Relaxed structures from a DFT study of these cases:
- tricarbonyl(2,3-dimethylbutadiene)ruthenium adsorbed on a full inhibitor layer of ethanol (bound by EtOH → C2H5O* + ½ H2; 4.7 per nm²) on bare Cu(111)
- the reaction Ru(dmbd)(CO)3 → Ru(dmbd)(CO)2* + CO* (Ru(dmbd)(CO)3 = tricarbonyl(2,3-dimethylbutadiene)ruthenium) at a full inhibitor layer of ethanol (bound by EtOH → C2H5O* + ½ H2; 4.7 per nm²) on bare Cu(111)
- tricarbonyl(2,3-dimethylbutadiene)ruthenium adsorbed on a full inhibitor layer of ethanol (bound by EtOH → C2H5O* + ½ H2; 4.7 per nm²), less one molecule per cell, on bare Cu(111)
- the reaction Ru(dmbd)(CO)3 → Ru(CO)3* + dmbd* (Ru(dmbd)(CO)3 = tricarbonyl(2,3-dimethylbutadiene)ruthenium) at a full inhibitor layer of ethanol (bound by EtOH → C2H5O* + ½ H2; 4.7 per nm²), less one molecule per cell, on bare Cu(111)
- the reaction Ru(dmbd)(CO)3 → Ru(dmbd)(CO)2* + CO* (Ru(dmbd)(CO)3 = tricarbonyl(2,3-dimethylbutadiene)ruthenium) at a full inhibitor layer of ethanol (bound by EtOH → C2H5O* + ½ H2; 4.7 per nm²), less one molecule per cell, on bare Cu(111)

They can include metastable forms and reference structures, such as a clean host or a free molecule. Learned potentials proposed many of the starting structures, and made any amorphous part.

A slab (C23Cu108H45O10Ru), relaxed in r2SCAN+rVV10 with the first 54 atoms held:
187
Lattice="13.0813 0 0 -6.5407 11.3288 0 0 0 30" pbc="T T F"
Cu 2.907 0 6
Cu 7.267 0 6
Cu 11.628 0 6
Cu 0.727 1.259 6
Cu 5.087 1.259 6
Cu 9.448 1.259 6
Cu -1.454 2.518 6
Cu 2.907 2.518 6
Cu 7.267 2.518 6
Cu 0.727 3.776 6
Cu 5.087 3.776 6
Cu 9.448 3.776 6
Cu -1.454 5.035 6
Cu 2.907 5.035 6
Cu 7.267 5.035 6
Cu -3.634 6.294 6
Cu 0.727 6.294 6
Cu 5.087 6.294 6
Cu -1.454 7.553 6
Cu 2.907 7.553 6
Cu 7.267 7.553 6
Cu -3.634 8.811 6
Cu 0.727 8.811 6
Cu 5.087 8.811 6
Cu -5.814 10.07 6
Cu -1.453 10.07 6
Cu 2.907 10.07 6
Cu 1.454 0 8.056
Cu 5.814 0 8.056
Cu 10.174 0 8.056
Cu -0.727 1.259 8.056
Cu 3.634 1.259 8.056
Cu 7.994 1.259 8.056
Cu 1.454 2.518 8.056
Cu 5.814 2.518 8.056
Cu 10.174 2.518 8.056
Cu -0.727 3.776 8.056
Cu 3.634 3.776 8.056
Cu 7.994 3.776 8.056
Cu -2.907 5.035 8.056
Cu 1.454 5.035 8.056
Cu 5.814 5.035 8.056
Cu -0.727 6.294 8.056
Cu 3.634 6.294 8.056
Cu 7.994 6.294 8.056
Cu -2.907 7.553 8.056
Cu 1.454 7.553 8.056
Cu 5.814 7.553 8.056
Cu -5.087 8.811 8.056
Cu -0.727 8.811 8.056
Cu 3.634 8.811 8.056
Cu -2.907 10.07 8.056
Cu 1.454 10.07 8.056
Cu 5.814 10.07 8.056
Cu 2.181 1.24 10.077
Cu 6.511 1.248 10.085
Cu 10.901 1.241 10.127
Cu -0.021 2.526 10.125
Cu 4.356 2.514 10.116
Cu 8.73 2.51 10.082
Cu 2.174 3.755 10.109
Cu 6.532 3.782 10.097
Cu 10.888 3.758 10.089
Cu -0.004 5.027 10.085
Cu 4.341 5.017 10.11
Cu 8.703 5.006 10.139
Cu -2.18 6.307 10.103
Cu 2.17 6.285 10.105
Cu 6.532 6.271 10.085
Cu 4.357 7.535 10.137
Cu 8.718 7.537 10.063
Cu -2.185 8.801 10.091
Cu 2.154 8.795 10.112
Cu 6.526 8.795 10.086
Cu -0.006 10.038 10.102
Cu -4.375 10.076 10.13
Cu 4.348 10.051 10.109
Cu -2.185 11.311 10.12
Cu 2.195 11.322 10.108
Cu 6.52 11.302 10.079
Cu -0.007 7.55 10.16
Cu 7.248 0.021 12.069
Cu 11.611 0.022 12.143
Cu 0.71 1.244 12.054
Cu 2.869 2.512 12.117
Cu 7.262 2.495 12.053
Cu 5.078 3.714 12.137
Cu -1.49 5.04 12.075
Cu 2.947 5.011 12.129
Cu 0.665 6.295 12.137
Cu 5.093 6.295 12.137
Cu 9.435 6.29 12.137
Cu 2.925 7.489 12.143
Cu 7.303 7.524 12.071
Cu 5.096 8.734 12.149
Cu -3.671 8.774 12.09
Cu -5.784 10.043 12.15
Cu -1.481 10.088 12.119
Cu 2.891 10.105 12.134
Cu 5.145 1.244 12.18
Cu 9.391 1.216 12.159
Cu -1.409 2.518 12.181
Cu 0.688 3.721 12.165
Cu 9.431 3.817 12.172
Cu 7.325 5.036 12.206
Cu -1.531 7.487 12.218
Cu 0.734 8.82 12.232
Cu -3.68 11.269 12.177
O 3.631 1.308 13.539
O 10.148 2.472 13.524
O 5.764 4.975 13.538
O 1.471 5.052 13.504
O 5.785 10.051 13.517
O -0.923 8.846 13.573
O 2.358 8.779 13.555
H -2.999 10.198 14.588
H 1.019 0.311 14.725
H 7.958 3.377 14.717
H 7.976 1.617 14.782
H 4.476 6.968 14.774
H -3.303 8.47 14.833
C 3.687 1.656 14.921
H 5.724 2.313 14.861
C 9.914 2.518 14.923
C 1.404 5.012 14.925
C 5.58 5.138 14.939
H 6.218 7.187 14.906
C -1.225 9.041 14.947
C 6.05 10.128 14.91
H 1.263 10.781 14.907
H 12.474 0.95 14.99
H 3.274 2.664 15.05
H 1.113 2.883 15.018
H -0.381 3.816 14.981
C 2.294 8.902 14.966
H 3.019 10.919 14.98
C 8.43 2.516 15.203
C -2.696 9.319 15.166
H 6.763 9.336 15.177
C 0.084 0.151 15.272
H 5.532 0.619 15.321
H 10.387 3.423 15.324
H 4.71 4.549 15.256
H 2.425 5.002 15.329
H 0.922 5.931 15.281
C 5.375 6.597 15.275
H 1.44 8.32 15.336
H -0.626 9.88 15.321
C 5.107 1.619 15.435
H 10.398 1.657 15.401
C 0.635 3.793 15.385
H 3.201 8.471 15.406
C 2.163 10.354 15.359
H 3.049 0.967 15.489
H 6.453 4.737 15.465
H -0.913 8.151 15.506
H 5.119 9.939 15.462
H 9.005 5.106 15.593
H -1.496 6.125 15.606
H 8.063 6.618 15.922
H -2.915 9.507 16.221
H 0.287 0.222 16.344
H 8.212 2.551 16.272
C 8.83 5.936 16.266
H 5.271 6.752 16.352
H 2.108 10.479 16.444
H 5.15 1.905 16.49
H 0.583 3.744 16.477
C -1.747 5.886 16.645
H -1.748 4.799 16.718
C -3.103 6.445 16.957
H -0.96 6.269 17.291
H 7.718 7.979 17.282
C -3.357 7.42 17.966
C 8.342 7.786 18.147
O 5.606 4.761 18.248
C 6.704 5.081 18.33
H -1.827 8.867 18.317
O 9.908 2.881 18.392
C 9.358 3.887 18.432
Ru 8.539 5.611 18.432
C -2.28 8.01 18.827
H 8.121 8.419 19
H -1.487 7.302 19.061
H -2.7 8.376 19.763
C 8.667 5.784 20.332
O 8.741 5.923 21.466

A slab (C21Cu108H40O9Ru), relaxed in r2SCAN+rVV10 with the first 54 atoms held:
179
Lattice="13.0813 0 0 -6.5407 11.3288 0 0 0 27.5" pbc="T T F"
Cu 2.907 0 6
Cu 7.267 0 6
Cu 11.628 0 6
Cu 0.727 1.259 6
Cu 5.087 1.259 6
Cu 9.448 1.259 6
Cu -1.454 2.518 6
Cu 2.907 2.518 6
Cu 7.267 2.518 6
Cu 0.727 3.776 6
Cu 5.087 3.776 6
Cu 9.448 3.776 6
Cu -1.454 5.035 6
Cu 2.907 5.035 6
Cu 7.267 5.035 6
Cu -3.634 6.294 6
Cu 0.727 6.294 6
Cu 5.087 6.294 6
Cu -1.454 7.553 6
Cu 2.907 7.553 6
Cu 7.267 7.553 6
Cu -3.634 8.811 6
Cu 0.727 8.811 6
Cu 5.087 8.811 6
Cu -5.814 10.07 6
Cu -1.453 10.07 6
Cu 2.907 10.07 6
Cu 1.454 0 8.055
Cu 5.814 0 8.055
Cu 10.174 0 8.055
Cu -0.727 1.259 8.055
Cu 3.634 1.259 8.055
Cu 7.994 1.259 8.055
Cu 1.454 2.518 8.055
Cu 5.814 2.518 8.055
Cu 10.174 2.518 8.055
Cu -0.727 3.776 8.055
Cu 3.634 3.776 8.055
Cu 7.994 3.776 8.055
Cu -2.907 5.035 8.055
Cu 1.454 5.035 8.055
Cu 5.814 5.035 8.055
Cu -0.727 6.294 8.055
Cu 3.634 6.294 8.055
Cu 7.994 6.294 8.055
Cu -2.907 7.553 8.055
Cu 1.454 7.553 8.055
Cu 5.814 7.553 8.055
Cu -5.087 8.811 8.055
Cu -0.727 8.811 8.055
Cu 3.634 8.811 8.055
Cu -2.907 10.07 8.055
Cu 1.454 10.07 8.055
Cu 5.814 10.07 8.055
Cu 8.725 0.007 10.096
Cu 2.183 1.248 10.09
Cu 6.512 1.244 10.096
Cu 10.894 1.239 10.135
Cu -0.023 2.525 10.124
Cu 4.349 2.493 10.09
Cu 8.724 2.505 10.087
Cu 2.183 3.758 10.127
Cu 6.545 3.782 10.101
Cu 10.888 3.756 10.084
Cu 0.002 5.026 10.085
Cu 4.331 5.02 10.101
Cu 8.712 5.017 10.13
Cu -2.203 6.303 10.127
Cu 2.166 6.268 10.097
Cu 6.541 6.279 10.088
Cu 0.002 7.531 10.132
Cu 8.707 7.534 10.083
Cu 4.364 7.557 10.1
Cu -2.177 8.8 10.084
Cu 2.152 8.796 10.097
Cu 6.532 8.79 10.126
Cu -0.013 10.044 10.092
Cu -4.379 10.081 10.127
Cu 4.365 10.058 10.092
Cu -2.181 11.309 10.132
Cu 6.525 11.309 10.081
Cu 11.603 0.01 12.138
Cu 0.712 1.248 12.061
Cu 2.895 2.531 12.135
Cu 7.241 2.498 12.086
Cu 5.086 3.773 12.093
Cu 9.423 3.789 12.121
Cu -1.469 5.026 12.061
Cu 5.059 6.276 12.094
Cu 2.905 7.549 12.094
Cu 7.238 7.556 12.12
Cu -3.647 8.803 12.061
Cu -1.47 10.079 12.14
Cu 2.882 10.055 12.081
Cu 0.724 11.325 12.087
Cu 9.386 1.186 12.189
Cu 5.159 1.254 12.188
Cu -1.414 2.506 12.192
Cu 0.694 3.711 12.152
Cu 2.977 5.035 12.205
Cu 7.203 4.959 12.19
Cu -3.593 6.286 12.188
Cu 0.711 6.302 12.151
Cu -1.487 7.488 12.165
Cu 5.024 8.734 12.193
Cu 0.797 8.808 12.193
Cu -5.771 10.052 12.167
Cu -3.67 11.268 12.187
O 3.631 1.266 13.513
O 10.114 2.525 13.521
O 1.424 4.993 13.514
O 7.951 6.296 13.517
O -0.754 8.788 13.513
O 5.801 10.062 13.513
H 8.074 3.779 14.747
H 7.863 2.033 14.841
H -0.336 3.443 14.827
H 5.685 6.745 14.806
H 3.93 8.204 14.839
H 1.577 9.876 14.82
H 2.713 11.207 14.798
H 0.228 0.83 14.867
C 3.667 1.393 14.93
C 9.91 2.681 14.921
H 4.227 3.473 14.912
C 1.266 4.871 14.924
H -0.866 5.132 14.882
C 7.811 6.495 14.919
H -2.547 7.376 14.93
C -0.921 8.781 14.926
H -3.05 9.073 14.861
C 5.883 10.199 14.926
H 5.592 2.355 14.999
H -5.143 10.832 14.953
H 8.043 7.543 15.147
H 2.221 7.927 15.075
C 8.444 2.871 15.232
H 6.188 5.099 15.2
H 2.645 1.564 15.29
H 10.482 3.551 15.263
H 2.006 4.15 15.297
C -0.131 4.42 15.276
C -2.326 8.379 15.306
H -0.692 9.781 15.309
H 4.911 10.535 15.305
C -6.115 11.179 15.316
H 4.018 0.445 15.357
H 10.311 1.798 15.437
C 4.572 2.53 15.351
H 1.479 5.838 15.388
H 8.552 5.875 15.44
C 6.41 6.155 15.374
H -0.194 8.081 15.363
H 6.086 9.213 15.366
C 1.995 10.673 15.435
C 3.183 7.921 15.591
H 7.74 0.049 15.68
H 3.408 6.903 15.909
H 8.271 2.953 16.309
H 4.586 2.634 16.439
H -0.258 4.35 16.359
H 6.281 6.374 16.438
H -2.456 8.388 16.391
H -6.065 11.295 16.402
C 3.242 8.872 16.745
C 2.676 10.178 16.668
H 8.744 0.586 17.845
C 2.759 10.983 17.857
C 3.824 8.5 18.002
O -1.005 10.429 18
O 0.63 6.257 18.122
H 4.113 7.46 18.112
C 0.006 9.903 18.143
C 1.032 7.327 18.221
Ru 1.723 9.102 18.35
H 3.684 11.029 18.419
H 4.458 9.195 18.539
C 1.886 9.237 20.253
O 2.037 9.339 21.382

A slab (C21Cu108H40O9Ru), relaxed in r2SCAN+rVV10 with the first 54 atoms held:
179
Lattice="13.0813 0 0 -6.5407 11.3288 0 0 0 27.5" pbc="T T F"
Cu 2.907 0 6
Cu 7.267 0 6
Cu 11.628 0 6
Cu 0.727 1.259 6
Cu 5.087 1.259 6
Cu 9.448 1.259 6
Cu -1.454 2.518 6
Cu 2.907 2.518 6
Cu 7.267 2.518 6
Cu 0.727 3.776 6
Cu 5.087 3.776 6
Cu 9.448 3.776 6
Cu -1.454 5.035 6
Cu 2.907 5.035 6
Cu 7.267 5.035 6
Cu -3.634 6.294 6
Cu 0.727 6.294 6
Cu 5.087 6.294 6
Cu -1.454 7.553 6
Cu 2.907 7.553 6
Cu 7.267 7.553 6
Cu -3.634 8.811 6
Cu 0.727 8.811 6
Cu 5.087 8.811 6
Cu -5.814 10.07 6
Cu -1.453 10.07 6
Cu 2.907 10.07 6
Cu 1.454 0 8.055
Cu 5.814 0 8.055
Cu 10.174 0 8.055
Cu -0.727 1.259 8.055
Cu 3.634 1.259 8.055
Cu 7.994 1.259 8.055
Cu 1.454 2.518 8.055
Cu 5.814 2.518 8.055
Cu 10.174 2.518 8.055
Cu -0.727 3.776 8.055
Cu 3.634 3.776 8.055
Cu 7.994 3.776 8.055
Cu -2.907 5.035 8.055
Cu 1.454 5.035 8.055
Cu 5.814 5.035 8.055
Cu -0.727 6.294 8.055
Cu 3.634 6.294 8.055
Cu 7.994 6.294 8.055
Cu -2.907 7.553 8.055
Cu 1.454 7.553 8.055
Cu 5.814 7.553 8.055
Cu -5.087 8.811 8.055
Cu -0.727 8.811 8.055
Cu 3.634 8.811 8.055
Cu -2.907 10.07 8.055
Cu 1.454 10.07 8.055
Cu 5.814 10.07 8.055
Cu 6.515 1.248 10.092
Cu 10.912 1.241 10.131
Cu 2.18 1.253 10.097
Cu -0.02 2.524 10.119
Cu 4.345 2.495 10.094
Cu 8.723 2.517 10.087
Cu 2.178 3.759 10.14
Cu 6.539 3.778 10.102
Cu 10.889 3.764 10.096
Cu -0.017 5.025 10.104
Cu 4.33 5.019 10.105
Cu 8.716 5.015 10.125
Cu -2.188 6.291 10.141
Cu 2.172 6.269 10.087
Cu 6.545 6.274 10.092
Cu 0.003 7.544 10.116
Cu 8.71 7.53 10.082
Cu 4.371 7.556 10.1
Cu -2.18 8.804 10.077
Cu 2.158 8.797 10.101
Cu 6.535 8.786 10.129
Cu -4.38 10.083 10.126
Cu -0.013 10.053 10.097
Cu 4.372 10.056 10.095
Cu -2.184 11.311 10.124
Cu 2.178 11.318 10.06
Cu 6.528 11.303 10.084
Cu 7.29 0.01 12.086
Cu 0.705 1.244 12.063
Cu 9.417 1.215 12.101
Cu 7.264 2.487 12.11
Cu 5.087 3.771 12.096
Cu -1.46 5.055 12.138
Cu 0.715 6.333 12.106
Cu 5.061 6.273 12.097
Cu -1.488 7.517 12.148
Cu 7.237 7.55 12.132
Cu 2.915 7.554 12.092
Cu -3.648 8.808 12.059
Cu -1.466 10.089 12.133
Cu 2.893 10.071 12.08
Cu 11.588 0.023 12.175
Cu 5.166 1.256 12.163
Cu 2.9 2.529 12.17
Cu 11.62 2.461 12.204
Cu 0.695 3.689 12.156
Cu 9.393 3.707 12.156
Cu 7.211 4.943 12.188
Cu 2.972 5.038 12.217
Cu -3.61 6.305 12.157
Cu 5.03 8.74 12.196
Cu 0.806 8.827 12.186
Cu -5.775 10.048 12.165
Cu -3.671 11.269 12.18
O 3.675 1.212 13.519
O -2.205 3.834 13.537
O 1.354 5.042 13.473
O 7.963 6.262 13.51
O -0.742 8.801 13.506
O 5.823 10.059 13.53
H 2.718 11.28 14.715
H 0.354 0.82 14.8
H 5.724 6.91 14.798
H 1.404 10.14 14.848
C 3.873 1.124 14.928
H 5.931 1.756 14.891
C 1.122 5.141 14.875
C 7.795 6.351 14.921
H -2.457 7.276 14.907
H 3.911 8.489 14.867
C -0.896 8.752 14.919
H -3.039 8.947 14.881
C 5.934 10.231 14.938
H -5.068 10.783 14.925
C 10.816 3.866 14.957
H 5.992 5.176 15.012
H 0.054 5.329 15.039
H 2.199 8.186 15.028
H 4.776 3.072 15.101
H 8.798 3.108 15.053
H 4.106 0.082 15.183
H 10.06 1.879 15.205
H 1.049 3.015 15.164
H -2.494 4.892 15.275
H 1.669 6.007 15.256
C 6.346 6.167 15.309
H 8.158 7.332 15.252
H -0.135 8.076 15.332
C -2.278 8.28 15.304
H -0.706 9.752 15.325
H 4.982 10.616 15.323
C -6.022 11.179 15.284
H 2.936 1.385 15.43
C 4.992 2.036 15.379
H -1.278 3.608 15.358
H 2.642 3.735 15.431
H 8.419 5.585 15.398
H 6.108 9.251 15.401
C 1.938 10.916 15.397
C 9.784 2.897 15.482
H 7.8 0.422 15.579
C 1.57 3.883 15.578
C 3.139 8.188 15.584
H 3.369 7.17 15.9
H 0.584 0.004 16.364
H 6.213 6.283 16.388
H -2.396 8.259 16.39
H 5.123 1.98 16.463
H 9.718 2.954 16.572
H 1.365 3.94 16.65
C 2.555 10.423 16.665
C 3.131 9.122 16.753
H 8.547 0.806 17.844
O 0.468 6.471 17.896
O -1.185 10.64 17.889
C 2.573 11.21 17.869
C 3.657 8.738 18.032
C -0.178 10.109 18.036
C 0.859 7.539 18.058
H 3.953 7.7 18.14
Ru 1.535 9.311 18.286
H 3.473 11.261 18.47
H 4.259 9.433 18.604
C 1.618 9.395 20.198
O 1.721 9.46 21.336

A slab (C21Cu108H40O9Ru), relaxed in r2SCAN+rVV10 with the first 54 atoms held:
179
Lattice="13.0813 0 0 -6.5407 11.3288 0 0 0 27.5" pbc="T T F"
Cu 2.907 0 6
Cu 7.267 0 6
Cu 11.628 0 6
Cu 0.727 1.259 6
Cu 5.087 1.259 6
Cu 9.448 1.259 6
Cu -1.454 2.518 6
Cu 2.907 2.518 6
Cu 7.267 2.518 6
Cu 0.727 3.776 6
Cu 5.087 3.776 6
Cu 9.448 3.776 6
Cu -1.454 5.035 6
Cu 2.907 5.035 6
Cu 7.267 5.035 6
Cu -3.634 6.294 6
Cu 0.727 6.294 6
Cu 5.087 6.294 6
Cu -1.454 7.553 6
Cu 2.907 7.553 6
Cu 7.267 7.553 6
Cu -3.634 8.811 6
Cu 0.727 8.811 6
Cu 5.087 8.811 6
Cu -5.814 10.07 6
Cu -1.453 10.07 6
Cu 2.907 10.07 6
Cu 1.454 0 8.055
Cu 5.814 0 8.055
Cu 10.174 0 8.055
Cu -0.727 1.259 8.055
Cu 3.634 1.259 8.055
Cu 7.994 1.259 8.055
Cu 1.454 2.518 8.055
Cu 5.814 2.518 8.055
Cu 10.174 2.518 8.055
Cu -0.727 3.776 8.055
Cu 3.634 3.776 8.055
Cu 7.994 3.776 8.055
Cu -2.907 5.035 8.055
Cu 1.454 5.035 8.055
Cu 5.814 5.035 8.055
Cu -0.727 6.294 8.055
Cu 3.634 6.294 8.055
Cu 7.994 6.294 8.055
Cu -2.907 7.553 8.055
Cu 1.454 7.553 8.055
Cu 5.814 7.553 8.055
Cu -5.087 8.811 8.055
Cu -0.727 8.811 8.055
Cu 3.634 8.811 8.055
Cu -2.907 10.07 8.055
Cu 1.454 10.07 8.055
Cu 5.814 10.07 8.055
Cu 6.531 1.222 10.125
Cu 10.878 1.247 10.086
Cu 2.187 1.25 10.074
Cu -0.015 2.508 10.063
Cu 4.368 2.507 10.119
Cu 8.734 2.501 10.128
Cu 2.191 3.763 10.099
Cu 6.523 3.761 10.073
Cu 10.884 3.771 10.108
Cu -0.029 5.039 10.104
Cu 4.349 5.024 10.125
Cu 8.707 5.008 10.099
Cu -2.182 6.288 10.098
Cu 2.174 6.281 10.076
Cu 6.53 6.291 10.096
Cu 0.001 7.545 10.101
Cu 4.353 7.535 10.135
Cu 8.706 7.522 10.097
Cu -2.175 8.805 10.072
Cu 2.169 8.804 10.141
Cu 6.528 8.799 10.082
Cu 4.335 10.047 10.112
Cu -4.376 10.081 10.111
Cu 0.007 10.07 10.126
Cu -2.188 11.31 10.128
Cu 6.534 11.299 10.084
Cu 2.177 11.316 10.169
Cu 11.62 -0.001 12.072
Cu 0.694 1.248 12.059
Cu -1.432 2.503 12.105
Cu 2.848 2.542 12.117
Cu 7.269 2.504 12.077
Cu 0.691 3.726 12.07
Cu 2.898 4.984 12.144
Cu 7.279 5.013 12.084
Cu 0.68 6.27 12.105
Cu 5.069 6.328 12.15
Cu 9.422 6.323 12.108
Cu -1.494 7.513 12.106
Cu 2.91 7.534 12.15
Cu 7.304 7.538 12.132
Cu -3.637 8.805 12.053
Cu 0.78 8.819 12.142
Cu 5.068 8.816 12.145
Cu -1.477 10.089 12.139
Cu 5.12 1.254 12.173
Cu 9.494 1.275 12.243
Cu 5.079 3.72 12.161
Cu 9.394 3.74 12.187
Cu -1.417 5.007 12.163
Cu 7.246 10.103 12.161
Cu -3.693 11.26 12.171
Cu 7.296 0.042 12.272
Cu 2.921 10.041 12.27
O 3.487 1.264 13.507
O -2.897 5.102 13.535
O 5.839 5.075 13.519
O 2.029 6.126 13.545
O -0.717 8.738 13.492
O 6.582 8.763 13.557
C 10.313 1.441 14.004
C 7.005 0.297 14.242
C 2.912 9.502 14.202
O 11.165 2.098 14.507
Ru 8.958 0.052 14.702
H 3.46 3.626 14.713
H -0.192 5.077 14.711
O 3.297 8.511 14.707
O 5.995 0.551 14.783
H 1.112 3.892 14.762
C 6.389 5.213 14.825
C -2.946 5.709 14.824
H 7.276 5.856 14.759
H 9.305 6.429 14.845
H -4.793 10.42 14.814
C 3.148 1.508 14.866
H 2.054 1.556 14.95
C 1.776 5.944 14.93
H -2.941 8.519 14.935
C -0.798 8.685 14.906
H -2.026 6.284 14.972
C 6.809 8.873 14.954
H 6.637 11.024 14.998
H -2.329 10.171 15.06
H 6.729 4.225 15.163
C 0.768 4.843 15.183
H -0.592 7.66 15.238
H 4.86 2.73 15.313
H 1.416 6.893 15.343
H 7.531 8.103 15.262
H -0.007 9.324 15.32
C -5.747 10.243 15.318
C 3.771 2.794 15.352
H 2.722 5.719 15.43
H 4.933 6.692 15.365
C -2.159 9.142 15.378
H 3.493 0.668 15.48
H 5.869 8.662 15.478
H 9.049 4.124 15.755
C 5.403 5.811 15.804
C 9.959 4.697 15.925
H -2.28 4.006 15.959
H 7.704 2.253 16.073
H 4.624 5.098 16.067
H 4.68 10.298 16.06
C 8.536 1.571 16.226
C 3.947 11.078 16.225
H 0.603 4.705 16.256
H 3.461 3.009 16.379
H -5.592 10.332 16.398
H 10.913 0.714 16.472
H 9.477 2.054 16.453
H -2.246 9.089 16.467
H 5.918 6.11 16.721
C 8.217 0.311 16.823
C 2.706 10.665 16.809
H 9.875 5.204 16.891
H 3.314 8.634 17.148
H 1.563 8.838 17.066
H 6.152 0.78 17.179
H -0.045 10.375 17.217
C 2.493 9.302 17.396
C 6.89 0.033 17.457
H 7.025 0.075 18.543
H 2.445 9.395 18.486

A slab (C12Cu108H30O6), relaxed in r2SCAN+rVV10 with the first 54 atoms held:
156
Lattice="13.0813 0 0 -6.5407 11.3288 0 0 0 25" pbc="T T F"
Cu 2.907 0 6
Cu 7.267 0 6
Cu 11.628 0 6
Cu 0.727 1.259 6
Cu 5.087 1.259 6
Cu 9.448 1.259 6
Cu -1.454 2.518 6
Cu 2.907 2.518 6
Cu 7.267 2.518 6
Cu 0.727 3.776 6
Cu 5.087 3.776 6
Cu 9.448 3.776 6
Cu -1.454 5.035 6
Cu 2.907 5.035 6
Cu 7.267 5.035 6
Cu -3.634 6.294 6
Cu 0.727 6.294 6
Cu 5.087 6.294 6
Cu -1.454 7.553 6
Cu 2.907 7.553 6
Cu 7.267 7.553 6
Cu -3.634 8.811 6
Cu 0.727 8.811 6
Cu 5.087 8.811 6
Cu -5.814 10.07 6
Cu -1.453 10.07 6
Cu 2.907 10.07 6
Cu 1.454 0 8.056
Cu 5.814 0 8.056
Cu 10.174 0 8.056
Cu -0.727 1.259 8.056
Cu 3.634 1.259 8.056
Cu 7.994 1.259 8.056
Cu 1.454 2.518 8.056
Cu 5.814 2.518 8.056
Cu 10.174 2.518 8.056
Cu -0.727 3.776 8.056
Cu 3.634 3.776 8.056
Cu 7.994 3.776 8.056
Cu -2.907 5.035 8.056
Cu 1.454 5.035 8.056
Cu 5.814 5.035 8.056
Cu -0.727 6.294 8.056
Cu 3.634 6.294 8.056
Cu 7.994 6.294 8.056
Cu -2.907 7.553 8.056
Cu 1.454 7.553 8.056
Cu 5.814 7.553 8.056
Cu -5.087 8.811 8.056
Cu -0.727 8.811 8.056
Cu 3.634 8.811 8.056
Cu -2.907 10.07 8.056
Cu 1.454 10.07 8.056
Cu 5.814 10.07 8.056
Cu 2.163 1.234 10.09
Cu 6.53 1.242 10.067
Cu 10.89 1.227 10.103
Cu 0.001 2.512 10.124
Cu 4.353 2.515 10.098
Cu 8.724 2.519 10.104
Cu 2.17 3.763 10.109
Cu 6.539 3.766 10.088
Cu 10.886 3.776 10.088
Cu -0.026 5.019 10.117
Cu 4.351 5.022 10.12
Cu 8.708 5.021 10.127
Cu -2.182 6.292 10.13
Cu 2.175 6.274 10.074
Cu 6.534 6.271 10.095
Cu -0.004 7.538 10.115
Cu 4.382 7.536 10.123
Cu 8.728 7.532 10.091
Cu -2.173 8.799 10.098
Cu 2.159 8.801 10.089
Cu 6.529 8.817 10.088
Cu -4.383 10.079 10.131
Cu -0.02 10.056 10.102
Cu 4.362 10.064 10.088
Cu -2.202 11.293 10.135
Cu 2.167 11.313 10.076
Cu 6.529 11.323 10.138
Cu 7.276 0.007 12.116
Cu 5.124 1.222 12.104
Cu 9.416 1.229 12.136
Cu 2.938 2.49 12.086
Cu 7.264 2.455 12.101
Cu 11.585 2.49 12.094
Cu 5.074 3.668 12.142
Cu 2.95 5.036 12.126
Cu 7.283 5.011 12.141
Cu 0.717 6.312 12.102
Cu 7.271 7.547 12.066
Cu 2.91 7.568 12.083
Cu -3.648 8.807 12.099
Cu 0.81 8.817 12.147
Cu 5.036 8.766 12.145
Cu 2.879 10.08 12.098
Cu 11.56 0.053 12.188
Cu 0.669 1.273 12.175
Cu 0.648 3.736 12.177
Cu 9.397 3.677 12.17
Cu -1.462 5.007 12.164
Cu 5.059 6.336 12.185
Cu 9.39 6.355 12.17
Cu -1.488 7.508 12.154
Cu -5.762 10.037 12.184
Cu -1.461 10.104 12.206
Cu -3.61 11.286 12.228
O 5.771 4.961 13.492
O 10.043 5.02 13.516
O 1.501 5.062 13.5
O -0.655 8.736 13.502
O 5.775 10.043 13.478
O 2.128 1.379 13.559
H 2.445 3.081 14.672
C 2.278 2.011 14.832
C 5.605 4.813 14.897
C 9.679 4.987 14.894
C 1.435 5.445 14.87
H -0.704 5.474 14.869
H 1.576 6.532 14.937
H 8.976 7.018 14.927
C -0.427 8.783 14.909
C 5.629 9.939 14.891
H 4.354 1.508 15.028
H 8.685 4.53 14.979
H 4.619 4.368 15.088
H 0.592 9.153 15.084
H 4.557 9.91 15.123
H 12.416 0.716 15.223
H 4.945 6.829 15.222
H 6.073 8.992 15.215
H -1.328 10.698 15.173
H 6.359 4.105 15.266
H -0.482 7.764 15.309
H -5.711 11.1 15.333
H 1.341 1.907 15.39
H -0.009 3.946 15.411
H 10.385 4.338 15.427
H 2.263 4.978 15.418
H 6.695 6.603 15.369
H -2.424 6.835 15.427
H -2.452 9.346 15.361
C 0.105 5.031 15.455
C -3.414 6.379 15.485
C 3.427 1.414 15.603
C 5.724 6.153 15.586
C -1.435 9.688 15.57
C 6.305 11.102 15.574
H 3.25 0.357 15.801
H 0.007 5.356 16.495
H 9.356 6.355 16.533
H 3.557 1.93 16.559
H 5.621 6.049 16.669
H -1.289 9.72 16.654
H 6.186 11.042 16.658
